Relaxed point defects in Au2Se3O10 (Cmc21)

Each is one defect in a periodic cell, named by the atoms that it adds and removes. Nearby atoms may have rearranged, and its site needn't be the most stable one. Unless it was free, the lattice is the bulk crystal's, which may come from another functional.

N in place of one O atom (Au12NO59Se18, charge -1), loosely relaxed in r2SCAN+rVV10:
90
Lattice="0 6.2934 -8.2698 8.3687 -3.1467 -8.2698 -8.3687 -3.1467 -8.2698" pbc="T T T"
O 1.477 0.494 -22.441
O -1.051 -0.221 -22.042
Au 2.571 0.244 -20.757
Au -2.485 -0.141 -20.67
O 0.446 1.838 -19.706
N 1.586 1.6 -19.452
O 0.135 -2.028 -18.933
O -1.335 -0.028 -17.979
Se -0.019 -1.095 -17.622
O 1.165 0.133 -17.61
O -5.493 1.314 -16.906
O -2.925 -1.835 -16.842
O 5.613 1.306 -16.82
O 2.779 -1.835 -16.734
O -2.493 2.083 -16.723
O 2.671 2.1 -16.606
Au -2.709 0.109 -16.537
Au 2.721 0.114 -16.396
O -0.152 -1.779 -16.157
O -0.369 -4.772 -15.658
Se -2.701 -3.017 -15.594
Se -5.706 0.239 -15.551
Se -2.685 3.329 -15.551
Se 2.681 -3.057 -15.517
Se 5.802 0.164 -15.537
Se 2.751 3.279 -15.338
O -4.358 3.223 -15.119
O 4.153 0.109 -15
O -4.047 0.167 -15.048
O 4.455 3.268 -14.999
O 0.056 2.007 -14.872
Se -0.091 -5.039 -14.067
O 1.316 -0.197 -13.955
O -1.332 -0.103 -13.938
Se 0.026 0.917 -13.669
O -5.539 -1.374 -12.854
O -5.807 1.058 -12.756
O 2.927 1.833 -12.766
O 5.587 -1.332 -12.713
O -2.886 1.84 -12.712
O -2.563 -4.462 -12.648
O -2.527 -2.088 -12.625
O 5.925 1.03 -12.619
O -2.719 4.175 -12.633
O 2.624 4.164 -12.578
O 2.633 -2.151 -12.542
Au -2.701 -0.107 -12.457
Au 2.751 -0.145 -12.524
O 0.058 1.428 -12.128
Se -5.753 -0.14 -11.613
Se -2.637 -3.268 -11.386
Se 5.759 -0.191 -11.417
Se 2.798 2.913 -11.421
Se -2.823 2.975 -11.383
O -4.315 -3.27 -10.989
O -4.082 -0.131 -11.027
O 4.083 -0.088 -10.989
O 4.462 3.025 -10.963
O -0.03 4.402 -10.965
Se 2.764 -2.766 -10.944
O -4.459 3.1 -10.926
O 4.44 -3.246 -10.847
O 0.1 -1.859 -10.841
O -7.02 -3.023 -9.857
O 7.03 -3.014 -9.816
O -1.372 0.134 -9.81
Se 0.003 5.353 -9.654
O 1.308 0.208 -9.649
Se -0.007 -0.886 -9.543
O -2.868 -1.846 -8.606
O 5.562 -1.055 -8.566
O -5.784 -1.049 -8.518
O -2.568 2.085 -8.476
Au -5.686 -3.032 -8.361
O 2.607 2.117 -8.445
Au 5.718 -3.022 -8.292
O 2.729 -1.818 -8.319
Au -2.698 0.109 -8.311
Au 2.649 0.159 -8.154
O 0.05 4.671 -8.181
O -0.091 -1.544 -8.065
O -4.014 0.052 -6.79
O 0.011 1.795 -6.768
O 4.039 0.128 -6.716
O -1.375 -0.209 -5.659
O 1.295 -0.276 -5.629
Se -0.013 0.833 -5.462
Au -2.711 -0.157 -4.161
Au 2.697 -0.154 -4.193
O 0.002 1.483 -3.977

N in place of one O atom (Au12NO59Se18, charge +1), loosely relaxed in r2SCAN+rVV10:
90
Lattice="0 6.2934 -8.2698 8.3687 -3.1467 -8.2698 -8.3687 -3.1467 -8.2698" pbc="T T T"
O 1.338 -0.193 -22.152
O -1.336 -0.197 -22.149
Se -0.001 0.906 -22.004
O 0.001 1.569 -20.516
O 0.002 -1.548 -19.373
O -1.349 0.298 -18.052
O 1.347 0.303 -18.049
Se 0.001 -0.837 -17.899
O -5.475 1.418 -16.824
O 5.475 1.419 -16.832
O -2.616 2.194 -16.758
O 2.62 2.197 -16.761
O -2.668 -1.773 -16.704
O 2.663 -1.768 -16.701
Au -2.655 0.222 -16.549
Au 2.655 0.226 -16.547
N -0.021 -3.898 -15.941
O -0.001 -2.783 -15.677
Se -5.679 0.258 -15.535
Se 5.68 0.259 -15.541
Se -2.637 3.411 -15.544
Se 2.641 3.41 -15.545
Se -2.805 -2.787 -15.301
Se 2.808 -2.799 -15.311
O -4.016 0.135 -15.058
O 4.019 0.14 -15.06
O -0.007 1.745 -15.027
O -4.284 3.331 -14.998
O 4.287 3.328 -14.997
O -1.321 -0.278 -13.854
O 1.323 -0.271 -13.862
Se -0.001 0.827 -13.689
O -2.857 -4.542 -12.658
O 2.862 -4.54 -12.66
O -5.544 -1.406 -12.672
O 5.552 -1.41 -12.674
O -2.824 1.739 -12.7
O 2.826 1.741 -12.704
O -5.788 0.965 -12.61
O 5.784 0.963 -12.615
O -2.561 4.103 -12.594
O 2.555 4.106 -12.594
O -2.617 -2.188 -12.525
O 2.612 -2.186 -12.529
Au -2.689 -0.212 -12.379
Au 2.689 -0.21 -12.385
Au -5.692 2.942 -12.395
Au 5.692 2.939 -12.395
O 0.001 1.503 -12.217
Se -5.709 -0.245 -11.4
Se 5.709 -0.246 -11.404
Se -2.672 2.876 -11.395
Se 2.67 2.877 -11.398
Se -2.721 -3.424 -11.333
Se 2.72 -3.422 -11.337
O -4.393 -3.356 -10.876
O 4.392 -3.35 -10.877
O 0.006 -1.832 -10.948
O -4.046 -0.168 -10.899
O 4.046 -0.171 -10.904
O -4.339 2.941 -10.912
O 4.336 2.942 -10.913
O 0 4.561 -10.847
O -1.326 0.223 -9.828
O 1.331 0.228 -9.825
O -7.045 -2.859 -9.632
O 7.047 -2.858 -9.631
Se 0.004 -0.869 -9.65
Se 0.001 5.472 -9.51
O -2.85 -1.735 -8.57
O 2.857 -1.734 -8.568
O -2.551 2.203 -8.498
O 2.55 2.203 -8.495
Au -2.62 0.223 -8.32
Au 2.625 0.224 -8.318
Au -5.674 -2.947 -8.17
Au 5.679 -2.948 -8.168
O 0.004 -1.497 -8.152
O -6.021 -0.977 -8.082
O 6.047 -0.981 -8.048
O 0 4.783 -8.04
O -3.883 0.209 -6.781
O 3.888 0.201 -6.779
O -0.009 1.831 -6.715
O -1.322 -0.239 -5.609
O 1.333 -0.225 -5.618
Se 0 0.854 -5.422
Au -2.649 -0.219 -4.11
Au 2.65 -0.216 -4.11
O 0.002 1.481 -3.923

N in place of one O atom (Au12NO59Se18, atomic moments summing to 0.7 μB), loosely relaxed in r2SCAN+rVV10:
90
Lattice="0 6.2934 -8.2698 8.3687 -3.1467 -8.2698 -8.3687 -3.1467 -8.2698" pbc="T T T"
O -1.344 -0.275 -22.093
O 1.339 -0.285 -22.086
Se 0.001 0.844 -21.948
O -0.001 1.446 -20.427
O 0 -1.62 -19.201
O -1.346 0.338 -18.019
O 1.348 0.339 -18.023
Se 0.001 -0.802 -17.784
O -5.556 1.462 -16.796
O 5.557 1.457 -16.804
O 2.601 2.264 -16.751
O -2.684 -1.688 -16.735
O 2.701 -1.684 -16.741
O -2.613 2.26 -16.749
Au -2.661 0.291 -16.528
Au 2.663 0.294 -16.532
N -0.001 -4.255 -15.982
O 0.012 -3.094 -15.85
Se -5.697 0.32 -15.494
Se 5.699 0.32 -15.497
Se -2.648 3.47 -15.531
Se 2.647 3.472 -15.532
Se -2.789 -2.841 -15.444
Se 2.794 -2.835 -15.447
O -4.031 0.238 -15.041
O 4.033 0.239 -15.044
O -0.009 1.756 -15.028
O -4.309 3.407 -15.025
O 4.309 3.4 -15.029
O -1.322 -0.287 -13.88
O 1.323 -0.28 -13.888
Se -0.002 0.813 -13.708
O -2.847 -4.595 -12.651
O 2.845 -4.595 -12.655
O -5.541 -1.448 -12.653
O 5.545 -1.45 -12.656
O -2.83 1.703 -12.679
O 2.831 1.704 -12.684
O -2.595 -2.23 -12.575
O 2.59 -2.228 -12.58
O -5.782 0.914 -12.56
O 5.78 0.913 -12.567
O -2.565 4.062 -12.575
O 2.563 4.063 -12.572
Au -2.683 -0.254 -12.397
Au 2.682 -0.252 -12.403
Au 5.695 2.886 -12.351
Au -5.695 2.887 -12.349
O 0 1.476 -12.229
Se -2.684 -3.452 -11.362
Se 2.682 -3.449 -11.367
Se -5.681 -0.302 -11.361
Se 5.68 -0.301 -11.366
Se -2.665 2.836 -11.371
Se 2.667 2.834 -11.372
O -4.353 -3.377 -10.883
O 4.351 -3.374 -10.888
O 0.006 -1.773 -10.918
O -4.007 -0.229 -10.894
O 4.006 -0.23 -10.9
O -4.318 2.912 -10.871
O 4.319 2.908 -10.871
O 0.005 4.549 -10.81
O -1.323 0.282 -9.806
O 1.328 0.286 -9.806
O -7.027 -2.817 -9.714
O 7.025 -2.822 -9.718
Se 0.004 -0.805 -9.62
Se 0.001 5.543 -9.531
O -2.802 -1.671 -8.548
O 2.807 -1.669 -8.547
O -2.526 2.26 -8.455
O 2.53 2.263 -8.455
O -5.659 -0.896 -8.404
O 5.656 -0.9 -8.404
Au -2.611 0.287 -8.28
Au 2.617 0.289 -8.281
Au -5.651 -2.876 -8.242
Au 5.649 -2.881 -8.246
O 0.004 -1.442 -8.127
O 0 4.946 -8.022
O -3.904 0.329 -6.764
O 3.909 0.332 -6.764
O -0.001 1.789 -6.691
O -1.325 -0.283 -5.59
O 1.33 -0.277 -5.591
Se 0 0.806 -5.403
Au -2.671 -0.26 -4.103
Au 2.672 -0.258 -4.101
O 0.001 1.431 -3.904

N in place of one O atom (Au12NO59Se18, charge +3), loosely relaxed in r2SCAN+rVV10:
90
Lattice="0 6.2934 -8.2698 8.3687 -3.1467 -8.2698 -8.3687 -3.1467 -8.2698" pbc="T T T"
O 1.347 -0.252 -22.196
O -1.332 -0.241 -22.241
Se 0.002 0.75 -21.949
O -0.015 1.163 -20.282
O -0.21 -1.625 -19.559
Se 0.044 -0.211 -18.825
O -1.462 0.395 -18.283
O -2.704 -1.777 -16.924
O -5.495 1.367 -16.881
O 5.587 1.38 -16.917
Au -2.68 0.186 -16.667
O -2.513 2.162 -16.694
O 2.701 2.141 -16.59
O 2.573 -1.748 -16.472
Au 2.713 0.205 -16.151
N 0.645 0.257 -15.993
O -0.05 -0.718 -15.93
Se 5.942 0.214 -15.685
Se -2.671 -2.885 -15.577
Se -5.649 0.204 -15.603
Se -2.709 3.379 -15.49
Se 2.808 3.491 -15.502
Se 2.773 -3.051 -15.326
O 0.296 1.337 -15.239
O -3.961 0.093 -15.144
O 4.472 3.391 -15.072
O 4.34 0.108 -15.007
O -4.377 3.26 -15.04
O 0.024 -4.23 -14.599
O -1.52 -0.092 -13.79
Se -0.118 0.746 -13.465
O 1.055 -0.441 -13.382
O 5.6 -1.398 -12.755
O 5.647 0.981 -12.756
O -2.771 -4.508 -12.72
O -5.561 -1.403 -12.728
O 2.586 4.097 -12.674
O 2.779 -4.544 -12.617
O -2.698 -2.138 -12.554
O -5.784 0.958 -12.608
O 2.671 1.712 -12.616
O -2.669 4.109 -12.555
O 2.718 -2.19 -12.472
O -2.971 1.772 -12.507
O -0.125 2.003 -12.496
Au 5.61 2.949 -12.519
Au -5.683 2.931 -12.394
Au -2.862 -0.185 -12.262
Au 2.707 -0.23 -12.218
Se 5.799 -0.209 -11.518
Se -2.764 -3.398 -11.377
Se -5.84 -0.3 -11.43
Se 2.645 2.958 -11.391
Se 2.789 -3.42 -11.278
Se -2.775 2.975 -11.273
O -4.438 -3.412 -10.951
O 4.331 2.951 -10.992
O 4.46 -3.376 -10.878
O 0.06 -2.005 -10.862
O 4.17 -0.185 -10.892
O 0.069 4.444 -10.919
O -4.207 -0.245 -10.806
O -4.47 3.03 -10.811
O -7.001 -2.904 -9.792
O 7.082 -2.933 -9.841
O -1.331 0.05 -9.849
O 1.299 0.144 -9.814
Se 0.018 -1.001 -9.587
Se 0.049 5.435 -9.637
O 2.904 -1.778 -8.619
O -2.499 2.122 -8.593
O 2.576 2.15 -8.552
O -2.857 -1.798 -8.534
O 5.924 -0.977 -8.48
O -5.789 -0.986 -8.375
Au 2.682 0.181 -8.366
Au -5.679 -2.975 -8.294
Au 5.771 -2.949 -8.337
Au -2.623 0.152 -8.321
O 0.032 -1.598 -8.079
O 0.031 4.819 -8.127
O 4.023 0.189 -6.887
O -3.898 0.16 -6.78
O -0.059 1.79 -6.843
O 1.356 -0.2 -5.741
O -1.305 -0.287 -5.644
Se -0.004 0.841 -5.528
Au 2.642 -0.22 -4.214
Au -2.626 -0.205 -4.148
O 0.023 1.51 -4.046

N in place of one O atom (Au12NO59Se18, charge +2, atomic moments summing to 0.8 μB), loosely relaxed in r2SCAN+rVV10:
90
Lattice="0 6.2934 -8.2698 8.3687 -3.1467 -8.2698 -8.3687 -3.1467 -8.2698" pbc="T T T"
O -1.349 -0.171 -22.154
O 1.284 -0.124 -22.08
Se -0.053 0.891 -21.96
O -0.19 1.647 -20.405
O 1.114 -0.002 -18.651
Se -0.087 1.122 -18.503
O -1.44 0.089 -18.357
O -2.772 -1.854 -16.933
O -5.563 1.241 -16.905
O 5.532 1.306 -16.893
O -2.525 2.092 -16.84
Au -2.703 0.118 -16.734
O 2.524 1.975 -16.572
O 2.646 -1.929 -16.441
N 0.604 -0.245 -16.43
O 0.05 -1.228 -16.179
Au 2.634 0.024 -16.118
Se -2.746 -2.941 -15.565
Se -5.661 0.082 -15.621
Se 5.874 0.16 -15.634
Se -2.65 3.276 -15.576
Se 2.674 3.325 -15.499
Se 2.826 -3.21 -15.292
O -3.962 0.026 -15.196
O -4.308 3.126 -15.09
O 4.348 3.237 -15.067
O 0.086 1.747 -14.975
O 4.291 0.053 -14.95
O -0.032 -4.25 -14.811
O -1.392 -0.152 -13.891
O 1.191 -0.322 -13.665
Se -0.046 0.874 -13.602
O -2.986 -4.513 -12.771
O -5.554 -1.368 -12.732
O 5.576 -1.375 -12.675
O -2.871 1.775 -12.707
O 2.735 1.764 -12.716
O 2.851 -4.503 -12.609
O -2.681 -2.15 -12.642
O -5.822 1.004 -12.608
O 5.859 1.007 -12.587
O -2.55 4.129 -12.621
O 2.452 4.14 -12.649
O 2.673 -2.156 -12.489
Au 5.567 2.972 -12.47
Au -2.748 -0.177 -12.423
Au -5.634 2.974 -12.384
Au 2.68 -0.181 -12.337
O -0.086 1.619 -12.17
Se -2.828 -3.377 -11.456
Se -5.73 -0.246 -11.424
Se 5.73 -0.227 -11.391
Se -2.637 2.911 -11.411
Se 2.562 2.933 -11.436
Se 2.819 -3.37 -11.287
O 4.243 2.998 -10.982
O -4.473 -3.309 -10.948
O 4.484 -3.329 -10.869
O -4.075 -0.165 -10.923
O 4.07 -0.112 -10.907
O -4.305 2.981 -10.905
O -0.042 -2.125 -10.822
O -0.004 4.381 -10.834
O -1.347 0.041 -9.86
O 1.304 0.012 -9.864
O 7.053 -2.965 -9.753
O -7.034 -2.982 -9.744
Se -0.032 -1.048 -9.602
Se 0.002 5.379 -9.558
O -2.838 -1.862 -8.582
O 2.813 -1.923 -8.609
O 2.556 2.023 -8.567
O -2.533 2.067 -8.554
O -5.688 -1.123 -8.374
O 5.812 -1.054 -8.444
Au 2.639 0.049 -8.374
Au -5.655 -3.098 -8.299
Au 5.682 -3.032 -8.297
Au -2.625 0.09 -8.32
O -0.025 -1.602 -8.074
O -0.011 4.777 -8.046
O 3.95 0.123 -6.872
O -0.039 1.885 -6.801
O -3.846 0.034 -6.735
O -1.315 -0.198 -5.66
O 1.327 -0.154 -5.732
Se -0.01 0.911 -5.506
Au 2.59 -0.176 -4.195
Au -2.599 -0.187 -4.135
O 0.02 1.541 -4.008
